Relaxed structures from a DFT study of Fe on Ga's site at the Ga core of the 90° Shockley partial in GaAs (F-43m)

They can include metastable forms and reference structures, such as a clean host or a free molecule. Learned potentials proposed many of the starting structures, and made any amorphous part.

The defect in the dipole's cell (As288FeGa287, charge -1, net moment 4 μB), relaxed in r2SCAN:
576
Lattice="19.6274 -19.6999 0.0151 21.968 19.6999 -0.0305 0 0 16.0337" pbc="T T T"
As 20.429 -16.826 0.01
Ga 22.722 -15.997 0.01
As 15.681 -13.53 0.011
As 22.623 -13.539 0.007
Ga 18.004 -12.708 0.012
As 10.984 -10.24 0.024
As 17.972 -10.249 0.009
Ga 20.291 -9.433 0.006
As 20.327 -6.974 0.007
As 27.202 -6.99 0
Ga 22.643 -6.151 0.003
Ga 29.505 -6.202 0.019
Ga 15.704 -6.134 0.002
Ga 8.604 -6.046 0.023
As 22.767 -3.69 0.001
As 29.562 -3.743 0.013
As 8.556 -3.596 0.026
Ga 3.807 -2.867 0.017
Ga 18.184 -2.873 0.001
Ga 25.084 -2.861 -0.007
As 18.531 -0.427 0.001
Ga 1.106 0.414 0.022
Ga 7.896 0.439 0.048
As 35.444 2.83 0.004
As 21.139 2.869 -0.004
Ga 16.629 3.737 -0.001
Ga 23.468 3.71 -0.006
Ga 37.758 3.713 -0.011
As 30.603 6.114 0.032
As 16.706 6.176 0.005
As 23.581 6.164 -0.002
Ga 18.998 6.985 -0.002
Ga 25.911 6.984 0.003
Ga 32.94 6.974 0.001
As 12.133 9.406 -0.013
As 19.021 9.433 0.003
As 25.95 9.443 0
Ga 14.428 10.2 0.026
Ga 21.317 10.263 -0.005
Ga 28.276 10.28 0.013
As 21.279 12.718 -0.009
As 28.26 12.742 -0.003
Ga 16.686 13.462 -0.009
Ga 23.583 13.545 -0.011
As 23.467 16 -0.02
Ga 18.847 16.799 -0.019
As 3.442 -0.414 0.076
Ga 30.586 3.629 0.086
As 14.403 12.641 0.068
Ga 31.871 -3.015 0.216
Ga 13.865 0.585 0.255
As 32.427 -0.625 0.724
Ga 11.599 0.559 1.26
As 34.721 -0.615 1.743
As 12.264 -3.582 1.833
As 28.79 -0.472 1.949
Ga 24.324 0.429 1.933
As 10.962 2.906 1.89
Ga 8.703 7.007 1.944
As 16.981 -16.816 2.012
Ga 19.288 -15.985 2.016
As 19.171 -13.533 2.013
As 26.042 -13.499 1.99
Ga 14.475 -12.738 2.017
Ga 21.478 -12.715 2.01
As 14.469 -10.26 2.011
As 21.441 -10.259 2.007
As 28.306 -10.26 1.988
Ga 30.615 -9.512 2.001
Ga 9.822 -9.362 2.03
Ga 16.804 -9.43 2.016
Ga 23.742 -9.432 2.007
As 30.606 -7.083 2.008
As 16.845 -6.964 2.02
As 23.771 -6.979 2.005
As 9.844 -6.877 2.012
Ga 19.179 -6.152 2.013
Ga 26.075 -6.174 2.001
Ga 12.209 -6.033 1.965
As 5.014 -3.662 2.034
As 19.311 -3.692 2.017
As 26.168 -3.716 1.998
Ga 35.104 -3.034 2.008
Ga 21.643 -2.858 2.002
Ga 28.471 -2.93 2.013
Ga 7.345 -2.802 2.029
Ga 14.667 -2.845 1.997
As 21.971 -0.409 1.984
Ga 17.481 0.4 2.028
Ga 39.271 0.431 1.972
As 4.234 2.87 1.999
As 17.711 2.86 2.003
As 24.635 2.876 1.987
Ga 34.156 3.582 2.009
Ga 20.011 3.694 2.003
Ga 27.007 3.677 1.998
Ga 6.485 3.761 1.964
Ga 13.202 3.798 1.964
As 27.089 6.145 2.001
As 34.102 6.081 1.996
As 13.265 6.222 1.999
As 20.125 6.15 2.003
Ga 15.568 6.974 2.009
Ga 22.432 6.987 2.003
Ga 29.437 6.957 2.041
As 15.578 9.412 2.025
As 22.471 9.445 2.002
As 29.468 9.443 2.015
Ga 17.867 10.235 2.008
Ga 24.786 10.276 2.002
As 17.829 12.684 2.008
As 24.762 12.735 1.997
Ga 20.114 13.522 1.997
Ga 27.082 13.579 1.999
As 20 15.976 1.985
Ga 22.281 16.815 1.983
As 21.954 19.272 1.986
Ga 32.89 -6.305 2.115
As 15.197 -0.421 2.053
Ga 4.651 0.42 2.064
As 31.707 2.777 2.138
As 32.854 -3.873 2.239
As 7.025 -0.34 2.189
Ga 31.034 0.402 2.453
As 11.75 -0.373 3.615
Ga 11.224 -2.776 3.888
As 38.072 -0.43 3.914
Ga 27.645 0.409 3.904
Ga 35.691 0.418 3.881
Ga 9.859 3.792 3.914
As 9.844 6.227 3.94
As 20.438 -16.825 4.018
Ga 22.732 -15.997 4.021
As 15.678 -13.542 4.016
As 22.619 -13.545 4.014
Ga 18.002 -12.718 4.015
Ga 24.909 -12.72 4.009
As 10.984 -10.254 4.026
As 17.975 -10.26 4.014
As 24.865 -10.273 4.009
Ga 27.161 -9.48 3.998
Ga 13.313 -9.39 4.014
Ga 20.293 -9.44 4.012
As 20.332 -6.983 4.011
As 27.16 -7.045 4.005
As 13.339 -6.913 3.996
Ga 29.468 -6.335 4.011
Ga 22.643 -6.152 4.007
Ga 15.69 -6.112 4.028
Ga 8.684 -5.987 4.02
As 29.461 -3.919 4.001
As 36.233 -3.769 4.032
As 22.764 -3.696 4.003
As 15.799 -3.649 4.037
As 8.704 -3.485 4.018
Ga 3.779 -2.879 4.021
Ga 18.169 -2.854 4.023
Ga 25.076 -2.874 3.998
As 3.439 -0.423 4.017
As 25.347 -0.42 3.973
Ga 1.126 0.419 3.996
Ga 14.043 0.384 4.035
Ga 20.865 0.419 4.022
As 28.148 2.833 4.025
As 14.281 2.86 3.954
As 21.152 2.871 4.003
As 35.415 2.86 3.997
As 7.572 2.997 3.986
Ga 16.574 3.676 4
Ga 23.482 3.705 3.996
Ga 37.755 3.701 3.979
As 16.678 6.133 4.011
As 23.595 6.166 4.001
Ga 12.135 7.007 4
Ga 18.976 6.957 4.005
Ga 25.925 6.994 4.002
Ga 32.942 6.956 4.009
As 12.128 9.437 4.008
As 19.009 9.41 4.007
As 25.971 9.463 4.001
Ga 14.436 10.188 4.037
Ga 21.306 10.25 4.006
Ga 28.304 10.312 4.01
As 21.27 12.705 4.001
As 28.312 12.794 3.999
Ga 16.686 13.479 4.019
Ga 23.573 13.533 3.998
As 23.449 15.986 3.991
Ga 18.848 16.817 3.982
As 18.519 -0.409 4.072
Ga 30.569 3.619 4.133
As 30.597 6.105 4.074
As 14.421 12.619 4.079
Ga 31.67 -3.043 4.243
Ga 8.062 0.601 4.274
As 31.155 -0.637 4.769
Ga 10.306 0.585 5.312
As 28.852 -0.62 5.762
As 34.775 -0.479 5.928
Ga 39.248 0.419 5.929
As 10.935 2.913 5.899
As 16.959 -16.826 6.017
Ga 19.273 -15.998 6.021
As 19.162 -13.543 6.022
As 26.043 -13.506 6.024
Ga 14.513 -12.703 6.023
Ga 21.471 -12.725 6.02
As 21.434 -10.269 6.018
As 28.308 -10.263 6.001
As 14.491 -10.24 6.013
Ga 30.609 -9.489 6.029
Ga 9.822 -9.382 6.031
Ga 16.822 -9.425 6.019
Ga 23.734 -9.442 6.01
As 30.603 -7.057 6.038
As 16.864 -6.968 6.015
As 23.758 -6.992 6.013
As 9.832 -6.894 6.029
Ga 19.194 -6.153 6.016
Ga 26.062 -6.203 6.01
Ga 12.185 -6.052 6.01
As 26.131 -3.755 6.01
As 5.002 -3.696 6.016
As 19.328 -3.698 6.012
As 12.233 -3.567 6.008
Ga 28.427 -3.025 5.985
Ga 21.658 -2.864 6.011
Ga 35.076 -2.944 6.019
Ga 7.318 -2.816 6.004
As 21.987 -0.416 6.017
Ga 24.303 0.441 5.998
As 4.234 2.874 6.012
As 17.692 2.86 6.01
As 24.619 2.886 6.009
Ga 13.226 3.701 5.967
Ga 20.007 3.684 6.004
Ga 26.974 3.704 6.002
Ga 34.234 3.696 6.039
Ga 6.5 3.752 6.017
As 20.12 6.145 6.009
As 13.254 6.154 5.989
As 27.077 6.165 6.014
As 34.155 6.158 6.012
Ga 8.709 6.996 5.961
Ga 15.55 6.951 6.017
Ga 22.431 6.976 6.005
Ga 29.421 6.982 6.05
As 15.572 9.395 6.038
As 22.468 9.435 6.007
As 29.459 9.458 6.023
Ga 17.865 10.217 6.012
Ga 24.784 10.261 6.006
As 17.837 12.664 6.011
As 24.753 12.719 6.001
Ga 20.115 13.527 6.003
Ga 27.072 13.551 5.997
As 20.001 15.986 5.992
Ga 22.284 16.824 5.993
As 21.971 19.284 5.965
Ga 32.898 -6.294 6.092
Ga 14.645 -2.79 6.055
As 6.75 -0.405 6.089
Ga 4.471 0.409 6.053
Ga 17.317 0.413 6.069
As 32.865 -3.859 6.173
As 14.925 -0.336 6.191
As 31.907 2.828 6.153
Ga 32.549 0.446 6.46
As 10.2 -0.391 7.632
Ga 10.823 -2.779 7.917
As 25.507 -0.418 7.938
Ga 27.898 0.422 7.898
Ga 35.927 0.393 7.884
Ga 9.872 3.761 7.922
As 20.431 -16.827 8.027
Ga 22.724 -15.999 8.026
As 15.683 -13.535 8.029
As 22.624 -13.541 8.023
Ga 18.005 -12.712 8.029
Ga 24.906 -12.68 8.015
As 17.975 -10.253 8.026
As 10.983 -10.245 8.041
As 24.879 -10.235 8.015
Ga 13.32 -9.412 8.018
Ga 20.294 -9.435 8.023
Ga 27.183 -9.439 8.004
As 20.333 -6.977 8.024
As 27.202 -6.99 8.016
As 13.36 -6.941 7.996
Ga 22.647 -6.151 8.02
Ga 29.505 -6.203 8.035
Ga 8.605 -6.11 8.038
Ga 15.709 -6.14 8.019
As 36.223 -3.796 8.006
As 8.506 -3.655 8.038
As 15.838 -3.684 8.013
As 22.774 -3.691 8.017
As 29.562 -3.744 8.029
Ga 3.816 -2.867 8.034
Ga 18.195 -2.871 8.017
Ga 25.089 -2.861 8.01
As 18.532 -0.425 8.016
As 38.221 -0.437 7.966
Ga 1.105 0.413 8.038
Ga 20.85 0.421 8
As 35.444 2.829 8.022
As 7.627 2.875 7.998
As 21.14 2.871 8.013
As 28.185 2.861 7.984
As 14.354 2.992 8.006
Ga 16.635 3.743 8.016
Ga 23.469 3.71 8.011
Ga 37.758 3.71 8.006
As 30.602 6.112 8.049
As 9.839 6.198 7.96
As 16.708 6.18 8.022
As 23.581 6.165 8.015
Ga 12.136 6.972 7.991
Ga 19 6.988 8.015
Ga 25.911 6.982 8.02
Ga 32.941 6.968 8.018
As 12.132 9.405 8.003
As 19.022 9.435 8.02
As 25.949 9.442 8.017
Ga 14.427 10.199 8.042
Ga 21.319 10.264 8.012
Ga 28.276 10.27 8.029
As 21.28 12.72 8.008
As 28.251 12.732 8.014
Ga 16.685 13.461 8.008
Ga 23.585 13.545 8.006
As 23.474 16 7.997
Ga 18.844 16.798 7.998
As 3.444 -0.416 8.093
Ga 7.907 0.39 8.071
Ga 30.586 3.628 8.103
As 14.402 12.64 8.085
Ga 31.871 -3.016 8.232
Ga 13.883 0.606 8.286
As 32.427 -0.625 8.741
Ga 11.639 0.595 9.33
As 34.72 -0.615 9.761
As 12.246 -3.564 9.878
Ga 24.326 0.429 9.949
As 10.966 2.924 9.91
As 16.981 -16.817 10.029
Ga 19.288 -15.986 10.032
As 19.172 -13.535 10.03
As 26.043 -13.505 10.002
Ga 14.475 -12.742 10.033
Ga 21.478 -12.716 10.026
As 14.472 -10.263 10.027
As 21.443 -10.261 10.024
As 28.305 -10.259 10.004
Ga 30.615 -9.513 10.018
Ga 16.807 -9.434 10.031
Ga 23.743 -9.432 10.022
As 30.605 -7.084 10.025
As 16.85 -6.968 10.035
As 23.773 -6.979 10.022
As 9.833 -6.887 10.042
Ga 19.184 -6.153 10.027
Ga 26.076 -6.174 10.018
Ga 12.189 -6.045 9.968
As 5.029 -3.665 10.048
As 19.319 -3.693 10.029
As 26.17 -3.716 10.016
Ga 35.103 -3.035 10.025
Ga 21.65 -2.857 10.016
Ga 28.472 -2.93 10.03
Ga 14.69 -2.816 10
As 28.79 -0.472 9.966
As 21.974 -0.408 10
Ga 17.495 0.405 10.049
Ga 39.27 0.43 9.988
As 4.237 2.87 10.015
As 17.713 2.865 10.021
As 24.636 2.876 10.004
Ga 34.155 3.581 10.027
Ga 20.014 3.696 10.02
Ga 27.008 3.676 10.015
Ga 6.491 3.753 9.975
Ga 13.209 3.81 9.987
As 27.089 6.145 10.018
As 34.102 6.081 10.014
As 13.268 6.231 10.017
As 20.126 6.152 10.02
Ga 8.702 7.008 9.96
Ga 15.571 6.978 10.027
Ga 22.433 6.988 10.02
As 15.579 9.415 10.042
As 22.472 9.446 10.019
As 29.466 9.441 10.035
Ga 17.868 10.237 10.025
Ga 24.787 10.276 10.02
As 17.83 12.686 10.024
As 24.763 12.735 10.014
Ga 20.115 13.522 10.014
Ga 27.085 13.575 10.024
As 20 15.976 10
Ga 22.282 16.815 9.997
As 21.953 19.272 10.001
Ga 9.822 -9.376 10.051
Ga 32.889 -6.305 10.132
Ga 7.359 -2.796 10.099
As 15.207 -0.403 10.079
Ga 4.648 0.419 10.081
Ga 29.437 6.955 10.06
As 7.028 -0.34 10.216
As 31.707 2.777 10.156
As 32.853 -3.873 10.256
Ga 31.033 0.402 10.47
As 11.743 -0.363 11.665
As 38.072 -0.43 11.931
Ga 27.645 0.41 11.921
Ga 35.692 0.418 11.898
Ga 9.854 3.798 11.938
As 20.438 -16.825 12.034
Ga 22.731 -15.996 12.037
As 15.678 -13.542 12.033
As 22.619 -13.545 12.03
Ga 18.002 -12.718 12.032
Ga 24.909 -12.719 12.021
As 10.984 -10.25 12.049
As 17.975 -10.26 12.031
As 24.865 -10.273 12.023
Ga 27.161 -9.48 12.014
Ga 13.312 -9.382 12.022
Ga 20.293 -9.44 12.028
As 20.332 -6.983 12.028
As 27.16 -7.045 12.022
As 13.335 -6.901 12.003
Ga 29.468 -6.335 12.028
Ga 22.643 -6.152 12.024
Ga 15.689 -6.11 12.035
As 29.461 -3.919 12.018
As 36.234 -3.769 12.049
As 22.764 -3.696 12.02
As 15.804 -3.647 12.04
Ga 3.782 -2.878 12.039
Ga 18.172 -2.854 12.028
Ga 25.076 -2.874 12.016
Ga 11.229 -2.766 11.969
As 3.438 -0.422 12.032
As 25.347 -0.419 11.99
Ga 1.125 0.419 12.01
Ga 20.87 0.42 12.039
As 28.148 2.833 12.042
As 14.282 2.862 11.975
As 21.153 2.872 12.02
As 35.415 2.86 12.014
As 7.568 3.001 12.004
Ga 16.575 3.676 12.019
Ga 23.483 3.706 12.013
Ga 37.755 3.701 11.996
As 16.679 6.134 12.029
As 9.843 6.231 11.956
As 23.596 6.167 12.018
Ga 12.134 7.01 12.02
Ga 18.977 6.958 12.023
Ga 25.926 6.995 12.02
Ga 32.942 6.958 12.028
As 12.128 9.439 12.026
As 19.009 9.411 12.024
As 25.972 9.463 12.02
Ga 21.306 10.25 12.023
Ga 28.304 10.314 12.032
As 21.27 12.706 12.018
As 28.313 12.795 12.023
Ga 16.686 13.48 12.036
Ga 23.573 13.533 12.016
As 23.45 15.987 12.003
Ga 18.848 16.818 11.998
Ga 8.685 -5.983 12.059
As 8.709 -3.481 12.071
As 18.526 -0.409 12.091
Ga 14.043 0.385 12.069
As 30.597 6.106 12.092
Ga 14.437 10.189 12.055
As 14.421 12.62 12.096
Ga 30.569 3.62 12.151
Ga 31.67 -3.043 12.26
Ga 8.065 0.607 12.303
As 31.155 -0.637 12.787
Ga 10.29 0.595 13.368
As 28.851 -0.62 13.78
As 34.775 -0.479 13.945
Ga 39.249 0.419 13.946
As 10.935 2.924 13.918
As 16.959 -16.825 14.034
Ga 19.273 -15.997 14.037
As 19.162 -13.542 14.039
As 26.04 -13.496 14.039
Ga 14.512 -12.696 14.037
Ga 21.471 -12.723 14.037
As 21.433 -10.267 14.035
As 28.308 -10.261 14.019
As 14.488 -10.232 14.025
Ga 30.61 -9.488 14.047
Ga 16.819 -9.42 14.033
Ga 23.733 -9.443 14.027
As 16.859 -6.964 14.028
As 23.757 -6.992 14.03
Ga 19.19 -6.151 14.03
Ga 26.061 -6.203 14.028
Ga 12.198 -6.012 14.021
As 26.129 -3.755 14.028
As 4.993 -3.692 14.032
As 19.322 -3.696 14.027
Ga 28.426 -3.025 14.003
Ga 21.653 -2.864 14.027
Ga 35.077 -2.943 14.036
As 21.987 -0.416 14.035
Ga 24.303 0.441 14.015
As 4.229 2.877 14.029
As 17.692 2.858 14.028
As 24.619 2.886 14.026
Ga 13.226 3.704 13.988
Ga 20.007 3.684 14.021
Ga 26.975 3.706 14.019
Ga 6.491 3.764 14.029
As 20.12 6.144 14.026
As 13.255 6.157 14.008
As 27.079 6.166 14.032
As 34.156 6.159 14.03
Ga 8.708 6.998 13.98
Ga 15.551 6.952 14.034
Ga 22.431 6.977 14.022
As 22.468 9.435 14.024
As 29.463 9.463 14.043
Ga 17.866 10.217 14.029
Ga 24.783 10.262 14.024
As 17.837 12.665 14.028
As 24.752 12.719 14.018
Ga 20.115 13.528 14.02
Ga 27.07 13.557 14.021
As 20.002 15.986 14.007
Ga 22.285 16.825 14.007
As 21.972 19.285 13.982
Ga 9.823 -9.362 14.053
As 30.604 -7.056 14.056
As 9.843 -6.875 14.059
Ga 32.898 -6.293 14.11
As 12.247 -3.546 14.067
Ga 7.31 -2.818 14.076
Ga 14.632 -2.812 14.054
As 6.741 -0.399 14.109
Ga 4.469 0.412 14.069
Ga 17.317 0.41 14.086
Ga 34.235 3.698 14.056
Ga 29.422 6.987 14.068
As 15.573 9.396 14.055
As 32.866 -3.858 14.19
As 14.936 -0.354 14.207
As 31.908 2.829 14.17
Ga 32.549 0.446 14.477
As 10.122 -0.425 15.633
Ga 27.897 0.422 15.915
Ga 35.929 0.394 15.901
Ga 9.871 3.764 15.942
Ga 24.905 -12.678 16.033
As 24.878 -10.234 16.033
Ga 13.32 -9.402 16.033
Ga 27.183 -9.439 16.022
As 13.36 -6.938 16.011
As 36.226 -3.796 16.022
As 15.833 -3.682 16.03
Fe 10.868 -2.74 15.958
As 25.506 -0.419 15.956
As 38.223 -0.436 15.983
Ga 20.848 0.42 16.018
As 7.614 2.907 16.014
As 28.185 2.862 16
As 14.351 2.976 16.022
As 9.839 6.201 15.978
Ga 12.136 6.973 16.009
